Relaxed structures from a DFT study of NF3 adsorbed on TiN(111), with a full layer of O in the places of the next N

They can include metastable forms and reference structures, such as a clean host or a free molecule. Learned potentials proposed many of the starting structures, and made any amorphous part.

A slab (F3N37O24Ti48), relaxed in r2SCAN+rVV10 with the first 48 atoms held:
112
Lattice="10.3475 0 0 -5.1737 8.9612 0 0 0 26" pbc="T T F"
O 1.725 0 5
O 6.898 0 5
O -0.862 1.494 5
O 4.311 1.494 5
O 1.725 2.987 5
O 6.898 2.987 5
O -0.862 4.481 5
O 4.311 4.481 5
O -3.449 5.974 5
O 1.725 5.974 5
O -0.862 7.468 5
O 4.311 7.468 5
Ti 3.449 0 5.95
Ti 8.623 0 5.95
Ti 0.862 1.494 5.95
Ti 6.036 1.494 5.95
Ti -1.725 2.987 5.95
Ti 3.449 2.987 5.95
Ti 0.862 4.481 5.95
Ti 6.036 4.481 5.95
Ti -1.725 5.974 5.95
Ti 3.449 5.974 5.95
Ti -4.311 7.468 5.95
Ti 0.862 7.468 5.95
N 0 0 7.17
N 5.174 0 7.17
N 2.587 1.494 7.17
N 7.761 1.494 7.17
N 0 2.987 7.17
N 5.174 2.987 7.17
N -2.587 4.481 7.17
N 2.587 4.481 7.17
N 0 5.974 7.17
N 5.174 5.974 7.17
N -2.587 7.468 7.17
N 2.587 7.468 7.17
Ti 1.725 0 8.389
Ti 6.898 0 8.389
Ti -0.862 1.494 8.389
Ti 4.311 1.494 8.389
Ti 1.725 2.987 8.389
Ti 6.898 2.987 8.389
Ti -0.862 4.481 8.389
Ti 4.311 4.481 8.389
Ti -3.449 5.974 8.389
Ti 1.725 5.974 8.389
Ti -0.862 7.468 8.389
Ti 4.311 7.468 8.389
N 3.45 0.002 9.61
N 8.624 0.002 9.609
N 0.863 1.495 9.609
N 6.037 1.495 9.609
N -1.724 2.989 9.608
N 3.45 2.989 9.609
N 0.863 4.482 9.609
N 6.037 4.482 9.609
N -1.724 5.976 9.609
N 3.45 5.976 9.609
N -4.31 7.469 9.609
N 0.863 7.469 9.609
Ti 0.003 0.002 10.82
Ti 5.175 0.003 10.82
Ti 2.588 1.497 10.82
Ti 7.763 1.497 10.819
Ti 0 2.99 10.818
Ti 5.174 2.989 10.819
Ti -2.585 4.482 10.818
Ti 2.589 4.484 10.819
Ti 0.001 5.978 10.82
Ti 5.174 5.977 10.818
Ti -2.585 7.47 10.821
Ti 2.588 7.47 10.818
N 1.726 0.002 12.06
N 6.9 0.003 12.057
N -0.861 1.496 12.058
N 4.313 1.495 12.06
N 1.726 2.99 12.058
N 6.9 2.989 12.058
N -0.861 4.483 12.058
N 4.312 4.483 12.058
N -3.448 5.976 12.057
N 1.727 5.976 12.058
N -0.861 7.471 12.06
N 4.313 7.469 12.058
Ti 3.455 0.01 13.302
Ti 8.629 0.012 13.299
Ti 0.867 1.505 13.3
Ti 6.043 1.507 13.304
Ti -1.717 2.999 13.305
Ti 3.457 2.999 13.304
Ti 0.87 4.491 13.3
Ti 6.044 4.494 13.299
Ti -1.716 5.985 13.302
Ti 3.456 5.986 13.305
Ti -4.305 7.481 13.304
Ti 0.869 7.478 13.302
O 0.001 0.001 14.228
O 5.183 0.002 14.226
O 2.584 1.502 14.225
O 7.762 1.495 14.228
O 0 2.989 14.228
O 5.175 2.989 14.226
O -2.586 4.481 14.228
O 2.588 4.482 14.228
O 0.001 5.976 14.227
O 5.174 5.975 14.228
O -2.59 7.462 14.227
O 2.588 7.469 14.227
N 3.606 0.14 16.63
F 4.285 1.315 16.89
F -0.766 8.167 17.253
F 2.541 0.23 17.503

A slab (F3N37O24Ti48), relaxed in r2SCAN+rVV10 with the first 48 atoms held:
112
Lattice="10.3475 0 0 -5.1737 8.9612 0 0 0 26" pbc="T T F"
O 1.725 0 5
O 6.898 0 5
O -0.862 1.494 5
O 4.311 1.494 5
O 1.725 2.987 5
O 6.898 2.987 5
O -0.862 4.481 5
O 4.311 4.481 5
O -3.449 5.974 5
O 1.725 5.974 5
O -0.862 7.468 5
O 4.311 7.468 5
Ti 3.449 0 5.95
Ti 8.623 0 5.95
Ti 0.862 1.494 5.95
Ti 6.036 1.494 5.95
Ti -1.725 2.987 5.95
Ti 3.449 2.987 5.95
Ti 0.862 4.481 5.95
Ti 6.036 4.481 5.95
Ti -1.725 5.974 5.95
Ti 3.449 5.974 5.95
Ti -4.311 7.468 5.95
Ti 0.862 7.468 5.95
N 0 0 7.17
N 5.174 0 7.17
N 2.587 1.494 7.17
N 7.761 1.494 7.17
N 0 2.987 7.17
N 5.174 2.987 7.17
N -2.587 4.481 7.17
N 2.587 4.481 7.17
N 0 5.974 7.17
N 5.174 5.974 7.17
N -2.587 7.468 7.17
N 2.587 7.468 7.17
Ti 1.725 0 8.389
Ti 6.898 0 8.389
Ti -0.862 1.494 8.389
Ti 4.311 1.494 8.389
Ti 1.725 2.987 8.389
Ti 6.898 2.987 8.389
Ti -0.862 4.481 8.389
Ti 4.311 4.481 8.389
Ti -3.449 5.974 8.389
Ti 1.725 5.974 8.389
Ti -0.862 7.468 8.389
Ti 4.311 7.468 8.389
N 3.45 0.001 9.609
N 8.624 0.002 9.609
N 0.863 1.495 9.609
N 6.037 1.495 9.609
N -1.724 2.989 9.609
N 3.45 2.988 9.609
N 0.863 4.482 9.609
N 6.037 4.482 9.609
N -1.724 5.976 9.609
N 3.45 5.976 9.609
N -4.311 7.469 9.61
N 0.863 7.469 9.609
Ti 0.002 0.003 10.82
Ti 5.176 0.003 10.819
Ti 2.588 1.495 10.819
Ti 7.762 1.496 10.819
Ti 0.001 2.99 10.819
Ti 5.175 2.989 10.818
Ti -2.586 4.484 10.82
Ti 2.588 4.483 10.818
Ti 0.002 5.976 10.818
Ti 5.175 5.977 10.82
Ti -2.586 7.47 10.82
Ti 2.589 7.47 10.819
N 1.726 0.002 12.059
N 6.899 0.002 12.058
N -0.861 1.497 12.058
N 4.313 1.496 12.058
N 1.726 2.99 12.058
N 6.899 2.989 12.058
N -0.861 4.483 12.058
N 4.312 4.482 12.058
N -3.448 5.977 12.06
N 1.726 5.976 12.058
N -0.86 7.47 12.058
N 4.313 7.47 12.059
Ti 3.456 0.013 13.303
Ti 8.628 0.011 13.301
Ti 0.87 1.506 13.302
Ti 6.043 1.506 13.303
Ti -1.717 2.998 13.302
Ti 3.457 3.001 13.302
Ti 0.869 4.493 13.303
Ti 6.044 4.492 13.302
Ti -1.718 5.985 13.301
Ti 3.455 5.987 13.303
Ti -4.304 7.477 13.302
Ti 0.868 7.48 13.302
O -0.002 0.006 14.224
O 5.175 0.002 14.228
O 2.588 1.495 14.228
O 7.761 1.495 14.228
O 0.001 2.989 14.228
O 5.174 2.988 14.228
O -2.586 4.482 14.228
O 2.587 4.482 14.228
O 0.001 5.976 14.228
O 5.17 5.97 14.227
O -2.579 7.47 14.226
O 2.587 7.469 14.228
N -4.403 7.652 16.657
F 4.623 7.816 17.025
F -3.858 8.874 17
F -3.928 6.839 17.666

A slab (F3N37O24Ti48), relaxed in r2SCAN+rVV10 with the first 48 atoms held:
112
Lattice="10.3475 0 0 -5.1737 8.9612 0 0 0 26" pbc="T T F"
O 1.725 0 5
O 6.898 0 5
O -0.862 1.494 5
O 4.311 1.494 5
O 1.725 2.987 5
O 6.898 2.987 5
O -0.862 4.481 5
O 4.311 4.481 5
O -3.449 5.974 5
O 1.725 5.974 5
O -0.862 7.468 5
O 4.311 7.468 5
Ti 3.449 0 5.95
Ti 8.623 0 5.95
Ti 0.862 1.494 5.95
Ti 6.036 1.494 5.95
Ti -1.725 2.987 5.95
Ti 3.449 2.987 5.95
Ti 0.862 4.481 5.95
Ti 6.036 4.481 5.95
Ti -1.725 5.974 5.95
Ti 3.449 5.974 5.95
Ti -4.311 7.468 5.95
Ti 0.862 7.468 5.95
N 0 0 7.17
N 5.174 0 7.17
N 2.587 1.494 7.17
N 7.761 1.494 7.17
N 0 2.987 7.17
N 5.174 2.987 7.17
N -2.587 4.481 7.17
N 2.587 4.481 7.17
N 0 5.974 7.17
N 5.174 5.974 7.17
N -2.587 7.468 7.17
N 2.587 7.468 7.17
Ti 1.725 0 8.389
Ti 6.898 0 8.389
Ti -0.862 1.494 8.389
Ti 4.311 1.494 8.389
Ti 1.725 2.987 8.389
Ti 6.898 2.987 8.389
Ti -0.862 4.481 8.389
Ti 4.311 4.481 8.389
Ti -3.449 5.974 8.389
Ti 1.725 5.974 8.389
Ti -0.862 7.468 8.389
Ti 4.311 7.468 8.389
N 3.45 0.001 9.609
N 8.624 0.002 9.609
N 0.863 1.495 9.609
N 6.037 1.495 9.61
N -1.724 2.989 9.609
N 3.45 2.989 9.61
N 0.863 4.482 9.609
N 6.037 4.482 9.609
N -1.724 5.976 9.609
N 3.45 5.976 9.609
N -4.311 7.469 9.609
N 0.863 7.469 9.609
Ti 0.001 0.003 10.819
Ti 5.174 0.003 10.819
Ti 2.588 1.495 10.82
Ti 7.762 1.495 10.819
Ti 0.002 2.99 10.819
Ti 5.175 2.99 10.82
Ti -2.587 4.483 10.82
Ti 2.587 4.483 10.819
Ti 0.002 5.976 10.819
Ti 5.175 5.976 10.82
Ti -2.586 7.47 10.82
Ti 2.589 7.471 10.819
N 1.726 0.003 12.058
N 6.9 0.003 12.059
N -0.861 1.496 12.058
N 4.313 1.496 12.059
N 1.726 2.99 12.059
N 6.899 2.99 12.059
N -0.86 4.483 12.058
N 4.313 4.483 12.059
N -3.448 5.976 12.058
N 1.725 5.976 12.058
N -0.861 7.471 12.058
N 4.312 7.471 12.058
Ti 3.456 0.013 13.305
Ti 8.63 0.012 13.306
Ti 0.87 1.506 13.303
Ti 6.043 1.507 13.302
Ti -1.717 2.999 13.3
Ti 3.458 3 13.301
Ti 0.87 4.493 13.306
Ti 6.044 4.495 13.306
Ti -1.717 5.986 13.298
Ti 3.456 5.987 13.301
Ti -4.305 7.481 13.297
Ti 0.868 7.48 13.303
O 0 0.002 14.227
O 5.174 0.002 14.228
O 2.588 1.495 14.228
O 7.762 1.495 14.228
O 0.001 2.989 14.228
O 5.175 2.99 14.229
O -2.584 4.48 14.227
O 2.587 4.482 14.228
O 0.001 5.975 14.228
O 5.171 5.976 14.226
O -2.585 7.469 14.225
O 2.587 7.469 14.228
N -3.439 6.137 16.764
F -3.981 7.406 16.869
F -2.105 6.377 17.035
F 6.483 5.555 17.941

A slab (F3N37O24Ti48), relaxed in r2SCAN+rVV10 with the first 48 atoms held:
112
Lattice="10.3475 0 0 -5.1737 8.9612 0 0 0 26" pbc="T T F"
O 1.725 0 5
O 6.898 0 5
O -0.862 1.494 5
O 4.311 1.494 5
O 1.725 2.987 5
O 6.898 2.987 5
O -0.862 4.481 5
O 4.311 4.481 5
O -3.449 5.974 5
O 1.725 5.974 5
O -0.862 7.468 5
O 4.311 7.468 5
Ti 3.449 0 5.95
Ti 8.623 0 5.95
Ti 0.862 1.494 5.95
Ti 6.036 1.494 5.95
Ti -1.725 2.987 5.95
Ti 3.449 2.987 5.95
Ti 0.862 4.481 5.95
Ti 6.036 4.481 5.95
Ti -1.725 5.974 5.95
Ti 3.449 5.974 5.95
Ti -4.311 7.468 5.95
Ti 0.862 7.468 5.95
N 0 0 7.17
N 5.174 0 7.17
N 2.587 1.494 7.17
N 7.761 1.494 7.17
N 0 2.987 7.17
N 5.174 2.987 7.17
N -2.587 4.481 7.17
N 2.587 4.481 7.17
N 0 5.974 7.17
N 5.174 5.974 7.17
N -2.587 7.468 7.17
N 2.587 7.468 7.17
Ti 1.725 0 8.389
Ti 6.898 0 8.389
Ti -0.862 1.494 8.389
Ti 4.311 1.494 8.389
Ti 1.725 2.987 8.389
Ti 6.898 2.987 8.389
Ti -0.862 4.481 8.389
Ti 4.311 4.481 8.389
Ti -3.449 5.974 8.389
Ti 1.725 5.974 8.389
Ti -0.862 7.468 8.389
Ti 4.311 7.468 8.389
N 8.627 0.005 9.614
N 0.872 1.481 9.601
N 6.048 1.512 9.598
N -1.723 2.999 9.612
N 3.451 2.989 9.615
N 0.859 4.49 9.612
N 6.044 4.485 9.612
N -1.725 5.975 9.604
N 3.433 5.976 9.603
N -4.303 7.467 9.611
N 0.858 7.462 9.612
N -1.724 8.951 9.611
Ti 5.201 0.04 10.759
Ti 2.596 1.471 10.815
Ti 7.767 1.524 10.82
Ti 0.027 2.959 10.764
Ti 5.197 3.003 10.827
Ti 2.573 4.489 10.819
Ti 5.136 5.979 10.768
Ti 2.574 7.469 10.814
Ti -5.151 8.952 10.827
Ti -2.562 4.526 10.878
Ti -0.045 5.982 10.868
Ti -2.56 7.432 10.873
N 6.899 0.011 12.048
N 4.321 1.502 12.047
N -0.823 4.421 12
N 6.835 5.978 12.006
N -0.822 7.536 11.993
N 1.729 0.002 12.057
N -0.854 1.488 12.052
N 1.728 2.982 12.052
N 6.903 2.994 12.06
N 4.303 4.488 12.057
N 1.715 5.976 12.062
N 4.306 7.466 12.058
Ti -1.717 3.069 13.243
Ti 6.105 4.531 13.246
Ti -4.235 7.429 13.243
Ti -1.71 8.901 13.228
Ti 0.867 1.52 13.318
Ti 6.033 1.493 13.324
Ti 0.755 4.551 13.286
Ti 3.478 5.991 13.328
Ti 0.771 7.438 13.266
Ti 8.635 0.006 13.392
Ti 3.441 3.012 13.389
O 5.18 0.003 14.223
O 10.34 0.005 14.205
O 2.595 1.512 14.203
O 7.765 1.477 14.206
O 0.007 2.993 14.216
O 5.157 2.982 14.204
O 2.581 4.478 14.204
O 5.175 5.977 14.222
O 2.588 7.482 14.201
O -2.576 4.463 14.318
O -0.045 5.996 14.255
O -2.545 7.473 14.305
Ti -1.878 5.977 15.287
F -0.782 4.641 16.482
F -3.141 6.079 16.502
N -0.459 6.099 16.808
F -1.034 6.264 18.027

A slab (F3N37O24Ti48), relaxed in rev-vdW-DF2 with the first 48 atoms held:
112
Lattice="10.362 0 0 -5.181 8.9737 0 0 0 26.0364" pbc="T T F"
O 1.727 0 5.007
O 6.908 0 5.007
O -0.863 1.496 5.007
O 4.317 1.496 5.007
O 1.727 2.991 5.007
O 6.908 2.991 5.007
O -0.863 4.487 5.007
O 4.317 4.487 5.007
O -3.454 5.982 5.007
O 1.727 5.982 5.007
O -0.863 7.479 5.007
O 4.317 7.479 5.007
Ti 3.454 0 5.958
Ti 8.635 0 5.958
Ti 0.863 1.496 5.958
Ti 6.045 1.496 5.958
Ti -1.727 2.991 5.958
Ti 3.454 2.991 5.958
Ti 0.863 4.487 5.958
Ti 6.045 4.487 5.958
Ti -1.727 5.982 5.958
Ti 3.454 5.982 5.958
Ti -4.317 7.479 5.958
Ti 0.863 7.479 5.958
N 0 0 7.18
N 5.181 0 7.18
N 2.591 1.496 7.18
N 7.772 1.496 7.18
N 0 2.991 7.18
N 5.181 2.991 7.18
N -2.591 4.487 7.18
N 2.591 4.487 7.18
N 0 5.982 7.18
N 5.181 5.982 7.18
N -2.591 7.479 7.18
N 2.591 7.479 7.18
Ti 1.727 0 8.401
Ti 6.908 0 8.401
Ti -0.863 1.496 8.401
Ti 4.317 1.496 8.401
Ti 1.727 2.991 8.401
Ti 6.908 2.991 8.401
Ti -0.863 4.487 8.401
Ti 4.317 4.487 8.401
Ti -3.454 5.982 8.401
Ti 1.727 5.982 8.401
Ti -0.863 7.479 8.401
Ti 4.317 7.479 8.401
N 3.455 0.002 9.622
N 8.636 0.002 9.622
N 0.865 1.497 9.622
N 6.045 1.497 9.622
N -1.726 2.993 9.622
N 3.455 2.993 9.622
N 0.864 4.489 9.622
N 6.045 4.488 9.622
N -1.726 5.984 9.622
N 3.455 5.984 9.622
N -4.317 7.48 9.622
N 0.864 7.48 9.622
Ti 0.003 0.003 10.834
Ti 5.183 0.003 10.835
Ti 2.592 1.499 10.835
Ti 7.773 1.499 10.834
Ti 0.001 2.994 10.834
Ti 5.182 2.993 10.835
Ti -2.588 4.489 10.834
Ti 2.593 4.49 10.834
Ti 0.001 5.986 10.835
Ti 5.182 5.986 10.834
Ti -2.589 7.481 10.834
Ti 2.592 7.481 10.834
N 1.728 0.003 12.073
N 6.91 0.002 12.072
N -0.862 1.498 12.073
N 4.319 1.498 12.073
N 1.728 2.994 12.072
N 6.91 2.994 12.073
N -0.862 4.489 12.073
N 4.319 4.489 12.073
N -3.453 5.985 12.072
N 1.729 5.985 12.073
N -0.862 7.48 12.073
N 4.319 7.48 12.073
Ti 3.461 0.012 13.313
Ti 8.64 0.011 13.317
Ti 0.87 1.506 13.32
Ti 6.051 1.506 13.319
Ti -1.721 3.002 13.321
Ti 3.461 3.002 13.32
Ti 0.87 4.497 13.317
Ti 6.051 4.498 13.318
Ti -1.72 5.993 13.319
Ti 3.46 5.993 13.319
Ti -4.312 7.489 13.319
Ti 0.87 7.489 13.32
O 0.001 0.001 14.254
O 5.186 0.001 14.253
O 2.589 1.5 14.253
O 7.773 1.497 14.254
O 0.001 2.993 14.254
O 5.182 2.992 14.255
O -2.589 4.488 14.254
O 2.591 4.488 14.254
O 0.001 5.984 14.254
O 5.182 5.984 14.254
O -2.592 7.476 14.251
O 2.591 7.479 14.254
N -1.844 8.783 16.824
F -1.325 7.546 17.222
F -3.187 8.665 17.199
F 3.837 0.661 17.813

A slab (F3N37O24Ti48), relaxed in vdW-DF2 with the first 48 atoms held:
112
Lattice="10.6041 0 0 -5.3021 9.1834 0 0 0 26.6448" pbc="T T F"
O 1.768 0 5.124
O 7.069 0 5.124
O -0.883 1.531 5.124
O 4.418 1.531 5.124
O 1.768 3.061 5.124
O 7.069 3.061 5.124
O -0.883 4.592 5.124
O 4.418 4.592 5.124
O -3.535 6.122 5.124
O 1.768 6.122 5.124
O -0.883 7.653 5.124
O 4.418 7.653 5.124
Ti 3.534 0 6.098
Ti 8.837 0 6.098
Ti 0.883 1.531 6.098
Ti 6.186 1.531 6.098
Ti -1.768 3.061 6.098
Ti 3.534 3.061 6.098
Ti 0.883 4.592 6.098
Ti 6.186 4.592 6.098
Ti -1.768 6.122 6.098
Ti 3.534 6.122 6.098
Ti -4.418 7.653 6.098
Ti 0.883 7.653 6.098
N 0 0 7.348
N 5.302 0 7.348
N 2.651 1.531 7.348
N 7.953 1.531 7.348
N 0 3.061 7.348
N 5.302 3.061 7.348
N -2.651 4.592 7.348
N 2.651 4.592 7.348
N 0 6.122 7.348
N 5.302 6.122 7.348
N -2.651 7.653 7.348
N 2.651 7.653 7.348
Ti 1.768 0 8.597
Ti 7.069 0 8.597
Ti -0.883 1.531 8.597
Ti 4.418 1.531 8.597
Ti 1.768 3.061 8.597
Ti 7.069 3.061 8.597
Ti -0.883 4.592 8.597
Ti 4.418 4.592 8.597
Ti -3.535 6.122 8.597
Ti 1.768 6.122 8.597
Ti -0.883 7.653 8.597
Ti 4.418 7.653 8.597
N -1.767 3.062 9.832
N 3.535 3.063 9.832
N -4.418 7.654 9.832
N 0.885 7.654 9.832
N 3.535 0.002 9.852
N 8.837 0.002 9.853
N 0.885 1.532 9.852
N 6.187 1.532 9.852
N 0.884 4.593 9.853
N 6.186 4.593 9.852
N -1.766 6.123 9.852
N 3.536 6.123 9.852
Ti 2.667 1.561 11.091
Ti 7.97 1.561 11.091
Ti -0.03 3.064 11.088
Ti 5.272 3.063 11.089
Ti -2.634 4.567 11.088
Ti 2.668 4.568 11.088
Ti 0.017 6.153 11.092
Ti 5.319 6.152 11.092
Ti -2.68 7.655 11.088
Ti 2.622 7.655 11.089
Ti -5.284 9.16 11.089
Ti 0.018 9.16 11.088
N 4.413 1.544 12.35
N -3.54 6.135 12.35
N -0.869 7.654 12.35
N -0.889 1.544 12.351
N 1.781 3.063 12.35
N 7.083 3.063 12.351
N -0.889 4.582 12.353
N 4.413 4.582 12.353
N 1.762 6.135 12.351
N 4.432 7.655 12.351
N -3.541 9.174 12.352
N 1.762 9.174 12.353
Ti 3.538 0.01 13.558
Ti 8.84 0.009 13.568
Ti 0.89 1.539 13.571
Ti 6.192 1.538 13.57
Ti 0.887 4.601 13.569
Ti 6.189 4.601 13.569
Ti -1.762 6.13 13.57
Ti 3.54 6.13 13.57
Ti -1.762 3.071 13.789
Ti 3.541 3.071 13.789
Ti -4.415 7.663 13.788
Ti 0.889 7.663 13.791
O 2.659 1.549 14.567
O 7.962 1.547 14.568
O -0.013 3.062 14.569
O 5.288 3.061 14.57
O -2.643 4.581 14.569
O 2.658 4.581 14.569
O 0.009 6.139 14.568
O 5.311 6.138 14.567
O -2.665 7.651 14.565
O 2.637 7.654 14.569
O -5.293 9.173 14.569
O 0.009 9.173 14.569
N -1.891 8.969 17.137
F -1.257 7.726 17.468
F -3.247 8.716 17.527
F 3.865 0.632 18.197

A slab (F3N37O24Ti48), relaxed in rev-vdW-DF2 with the first 48 atoms held:
112
Lattice="10.362 0 0 -5.181 8.9737 0 0 0 26.0364" pbc="T T F"
O 1.727 0 5.007
O 6.908 0 5.007
O -0.863 1.496 5.007
O 4.317 1.496 5.007
O 1.727 2.991 5.007
O 6.908 2.991 5.007
O -0.863 4.487 5.007
O 4.317 4.487 5.007
O -3.454 5.982 5.007
O 1.727 5.982 5.007
O -0.863 7.479 5.007
O 4.317 7.479 5.007
Ti 3.454 0 5.958
Ti 8.635 0 5.958
Ti 0.863 1.496 5.958
Ti 6.045 1.496 5.958
Ti -1.727 2.991 5.958
Ti 3.454 2.991 5.958
Ti 0.863 4.487 5.958
Ti 6.045 4.487 5.958
Ti -1.727 5.982 5.958
Ti 3.454 5.982 5.958
Ti -4.317 7.479 5.958
Ti 0.863 7.479 5.958
N 0 0 7.18
N 5.181 0 7.18
N 2.591 1.496 7.18
N 7.772 1.496 7.18
N 0 2.991 7.18
N 5.181 2.991 7.18
N -2.591 4.487 7.18
N 2.591 4.487 7.18
N 0 5.982 7.18
N 5.181 5.982 7.18
N -2.591 7.479 7.18
N 2.591 7.479 7.18
Ti 1.727 0 8.401
Ti 6.908 0 8.401
Ti -0.863 1.496 8.401
Ti 4.317 1.496 8.401
Ti 1.727 2.991 8.401
Ti 6.908 2.991 8.401
Ti -0.863 4.487 8.401
Ti 4.317 4.487 8.401
Ti -3.454 5.982 8.401
Ti 1.727 5.982 8.401
Ti -0.863 7.479 8.401
Ti 4.317 7.479 8.401
N 8.638 0.004 9.627
N 0.873 1.483 9.613
N 6.056 1.514 9.611
N -1.726 3.003 9.624
N 3.456 2.993 9.628
N 0.86 4.495 9.624
N 6.052 4.491 9.624
N -1.727 5.984 9.616
N 3.438 5.984 9.615
N -4.309 7.477 9.623
N 0.86 7.473 9.624
N -1.726 8.964 9.623
Ti 5.207 0.039 10.777
Ti 2.6 1.474 10.83
Ti 7.779 1.525 10.836
Ti 0.026 2.962 10.782
Ti 5.203 3.007 10.841
Ti 2.576 4.494 10.835
Ti 5.143 5.986 10.785
Ti 2.577 7.48 10.831
Ti -5.16 8.964 10.841
Ti -2.568 4.53 10.887
Ti -0.043 5.99 10.877
Ti -2.565 7.445 10.882
N -0.827 4.431 12.016
N 6.85 5.986 12.022
N -0.827 7.542 12.01
N 1.731 0.001 12.07
N 6.908 0.01 12.064
N -0.856 1.491 12.068
N 4.325 1.504 12.063
N 1.73 2.988 12.068
N 6.913 2.998 12.074
N 4.311 4.494 12.073
N 1.717 5.984 12.077
N 4.313 7.477 12.073
Ti -1.714 8.914 13.248
Ti 0.867 1.523 13.333
Ti 6.041 1.493 13.339
Ti -1.72 3.072 13.261
Ti 6.111 4.535 13.263
Ti 0.759 4.559 13.305
Ti 3.483 5.999 13.344
Ti -4.243 7.44 13.259
Ti 0.775 7.447 13.284
Ti 8.648 0.006 13.407
Ti 3.447 3.015 13.403
O 5.184 0 14.249
O 10.357 0.004 14.231
O 2.598 1.511 14.229
O 7.775 1.481 14.233
O 0.005 3 14.241
O 5.166 2.986 14.231
O 2.583 4.485 14.231
O 5.185 5.985 14.247
O 2.59 7.491 14.228
O -2.58 4.472 14.344
O -0.049 6.004 14.278
O -2.548 7.479 14.327
Ti -1.887 5.986 15.332
F -0.784 4.636 16.544
F -3.149 6.106 16.561
N -0.432 6.113 16.842
F -0.988 6.319 18.078

A slab (F3N37O24Ti48), relaxed in vdW-DF2 with the first 48 atoms held:
112
Lattice="10.6041 0 0 -5.3021 9.1834 0 0 0 26.6448" pbc="T T F"
O 1.768 0 5.124
O 7.069 0 5.124
O -0.883 1.531 5.124
O 4.418 1.531 5.124
O 1.768 3.061 5.124
O 7.069 3.061 5.124
O -0.883 4.592 5.124
O 4.418 4.592 5.124
O -3.535 6.122 5.124
O 1.768 6.122 5.124
O -0.883 7.653 5.124
O 4.418 7.653 5.124
Ti 3.534 0 6.098
Ti 8.837 0 6.098
Ti 0.883 1.531 6.098
Ti 6.186 1.531 6.098
Ti -1.768 3.061 6.098
Ti 3.534 3.061 6.098
Ti 0.883 4.592 6.098
Ti 6.186 4.592 6.098
Ti -1.768 6.122 6.098
Ti 3.534 6.122 6.098
Ti -4.418 7.653 6.098
Ti 0.883 7.653 6.098
N 0 0 7.348
N 5.302 0 7.348
N 2.651 1.531 7.348
N 7.953 1.531 7.348
N 0 3.061 7.348
N 5.302 3.061 7.348
N -2.651 4.592 7.348
N 2.651 4.592 7.348
N 0 6.122 7.348
N 5.302 6.122 7.348
N -2.651 7.653 7.348
N 2.651 7.653 7.348
Ti 1.768 0 8.597
Ti 7.069 0 8.597
Ti -0.883 1.531 8.597
Ti 4.418 1.531 8.597
Ti 1.768 3.061 8.597
Ti 7.069 3.061 8.597
Ti -0.883 4.592 8.597
Ti 4.418 4.592 8.597
Ti -3.535 6.122 8.597
Ti 1.768 6.122 8.597
Ti -0.883 7.653 8.597
Ti 4.418 7.653 8.597
N 0.895 1.516 9.839
N 6.2 1.55 9.836
N 0.881 4.598 9.849
N 6.193 4.596 9.849
N -1.767 6.123 9.837
N 3.516 6.123 9.841
N 0.882 7.647 9.849
N -4.412 7.651 9.848
N -1.765 9.172 9.846
N 8.841 0.005 9.854
N -1.764 3.071 9.851
N 3.537 3.062 9.855
Ti 5.335 0.045 11.017
Ti 0.035 3.026 11.028
Ti 5.256 6.122 11.027
Ti 2.667 1.496 11.083
Ti 7.963 1.563 11.097
Ti 5.332 3.079 11.098
Ti 2.633 4.595 11.091
Ti -0.055 6.127 11.144
Ti -2.615 7.606 11.149
Ti 2.636 7.655 11.082
Ti -5.275 9.168 11.098
Ti -2.622 4.649 11.154
N 7.067 0.015 12.338
N -0.872 1.523 12.346
N 4.434 1.537 12.335
N 1.776 3.044 12.339
N -0.838 4.525 12.288
N 4.407 4.602 12.347
N 6.996 6.127 12.29
N -0.84 7.732 12.278
N -3.527 9.181 12.348
N 7.076 3.073 12.354
N 1.748 6.121 12.356
N 4.41 7.647 12.35
Ti -1.77 3.167 13.566
Ti 6.263 4.644 13.565
Ti 0.743 4.702 13.641
Ti -4.333 7.614 13.556
Ti 0.783 7.633 13.575
Ti -1.763 9.11 13.555
Ti 6.163 1.526 13.678
Ti 0.879 1.583 13.662
Ti 3.51 3.096 13.739
Ti 3.581 6.151 13.683
Ti 8.852 0.018 13.758
O -0.007 0.012 14.539
O 7.952 1.514 14.542
O 2.657 1.551 14.534
O 5.279 3.054 14.536
O 2.641 4.596 14.536
O 2.658 7.671 14.534
O 5.308 0.008 14.56
O 0.015 3.076 14.551
O 5.298 6.125 14.558
O -0.054 6.156 14.597
O -2.633 4.596 14.668
O -2.599 7.645 14.659
Ti -1.965 6.133 15.692
F -0.812 4.836 16.92
F -3.265 6.239 16.92
N -0.457 6.414 17.197
F -1.03 6.653 18.447
